Relaxed structures from a DFT study of the aqueous cleavage of the Si-O bond of Si(OH)3-OSi(OH)3 (a cluster model of SiO2) by water (helped by H3PO4); 3 further explicit waters

They can include metastable forms and fragments. Learned potentials proposed many of the starting structures.

The reactants' complex (17 H, 15 O, 1 P and 2 Si atoms, singlet), relaxed in B3LYP-D4 in a continuum of water:
35
pbc="F F F"
O -0.233 -0.702 -4.406
Si -0.084 -0.752 -2.783
O -1.553 -0.317 -2.212
O 0.333 -2.269 -2.351
O 1.047 0.292 -2.249
Si 1.735 1.276 -1.151
O 2.42 0.333 0.001
O 0.646 2.305 -0.513
O 2.944 2.127 -1.845
O -3.174 -2.162 -0.891
O -0.445 -0.825 1.942
P -1.694 0.012 1.46
O -2.927 -0.938 1.356
O -2.046 0.914 2.679
O -1.421 0.762 0.193
O 1.117 -2.053 0.26
O 1.755 0.895 2.553
O -0.257 2.698 3.146
H 0.46 -1.102 -4.953
H -1.558 0.143 -1.327
H 0.627 -2.368 -1.413
H 2.297 0.607 0.948
H -0.17 1.862 -0.165
H 2.749 2.687 -2.61
H -2.621 -1.625 -1.504
H -2.756 -3.038 -0.871
H 2.39 0.685 3.255
H -3.027 -1.452 0.471
H -1.361 1.656 2.876
H 1.6 -2.783 0.68
H 1.763 -1.311 0.163
H 1.082 0.185 2.58
H 0.084 -1.346 1.25
H 0.569 2.195 2.946
H -0.292 3.408 2.486

The products' complex (17 H, 15 O, 1 P and 2 Si atoms, singlet), relaxed in B3LYP-D4 in a continuum of water:
35
pbc="F F F"
O -0.644 3.446 2.229
Si 0.019 2.485 1.095
O -1.071 2.513 -0.125
O 0.157 0.929 1.629
O 1.491 3.053 0.692
Si 2.499 -0.319 -0.959
O 2.818 1.296 -0.946
O 3.749 -1.204 -1.52
O 2.147 -0.589 0.615
O 1.285 -0.725 -1.964
O -3.53 -0.386 -0.505
P -2.035 -0.827 -0.574
O -2.129 -2.263 -1.156
O -1.497 -0.985 0.907
O -1.168 0.122 -1.35
O 0.171 -3.311 -1.522
O -3.794 2.047 0.304
O 0.739 -2.8 1.142
H -0.135 3.663 3.024
H -1.081 1.706 -0.705
H 0.978 0.429 1.383
H 3.077 1.73 -1.774
H 4.608 -1.149 -1.075
H 1.727 -1.461 0.856
H -3.677 0.573 -0.168
H 0.377 -0.363 -1.771
H 0.902 -3.354 1.921
H -1.217 -2.725 -1.331
H -0.924 -0.221 1.23
H 0.665 -2.537 -1.868
H 0.468 -3.365 -0.585
H -2.866 2.373 0.247
H -4.027 2.097 1.244
H 2.046 2.494 0.098
H -0.129 -2.373 1.283

An intermediate (17 H, 15 O, 1 P and 2 Si atoms, singlet), relaxed in B3LYP-D4 in a continuum of water:
35
pbc="F F F"
O 1.46 2.144 1.176
Si 0.902 2.184 -0.359
O 1.135 3.681 -0.971
O 1.774 1.221 -1.351
O -0.674 1.798 -0.419
Si -1.854 0.678 -0.166
O -1.364 -0.909 -0.092
O -1.862 0.767 1.59
O -3.446 1.109 -0.337
O 0.243 -2.154 -1.861
O -0.419 -2.124 1.956
P 0.712 -1.326 2.69
O 0.72 -1.896 4.169
O 0.251 0.169 2.742
O 2.08 -1.487 2.138
O 0.253 0.112 -3.416
O 2.429 -1.235 -0.519
O -1.954 0.551 -2.126
H 1.138 1.444 1.782
H 0.64 4.421 -0.589
H 2.071 0.331 -1.013
H -0.907 -1.346 -0.856
H -0.69 0.411 2.306
H -3.939 1.178 0.493
H 1.084 -1.972 -1.372
H 0.191 -3.115 -1.97
H -0.824 -1.658 1.139
H -0.125 -1.831 4.647
H -2.167 1.609 1.959
H 0.325 -0.819 -3.106
H 0.885 0.589 -2.832
H 2.345 -1.341 0.465
H 3.32 -1.539 -0.749
H -1.101 0.4 -2.662
H -2.633 -0.042 -2.484

An intermediate (17 H, 15 O, 1 P and 2 Si atoms, singlet), relaxed in B3LYP-D4 in a continuum of water:
35
pbc="F F F"
O -0.91 2.449 -2.263
Si 0.096 2.079 -1.042
O 1.502 2.834 -1.363
O -0.535 2.493 0.398
O 0.426 0.431 -1.024
Si -0.759 -0.969 -0.527
O -0.052 -1.991 -1.617
O -0.264 -0.926 1.037
O -1.972 0.039 -1.053
O -1.895 -2.333 -0.08
O 1.112 1.198 2.062
P 2.605 1.351 2.001
O 3.213 1.658 3.451
O 2.84 2.712 1.154
O 3.429 0.237 1.438
O -3.431 -2.036 2.005
O -3.26 -3.547 -1.943
O 2.789 -0.331 -1.072
H -1.688 1.868 -2.32
H 2.106 2.918 -0.597
H -0.012 2.135 1.162
H 0.584 -1.607 -2.237
H 0.295 -0.176 1.351
H -2.883 -0.249 -0.899
H -2.485 -2.217 0.732
H -2.415 -2.802 -0.809
H 3.116 -0.14 -0.145
H 2.719 2.321 3.963
H 3.776 2.954 1.047
H -2.935 -2.178 2.828
H -3.756 -1.123 2.069
H -3.308 -3.019 -2.757
H -2.836 -4.378 -2.213
H 1.45 0.139 -1.076
H 3.338 0.206 -1.665
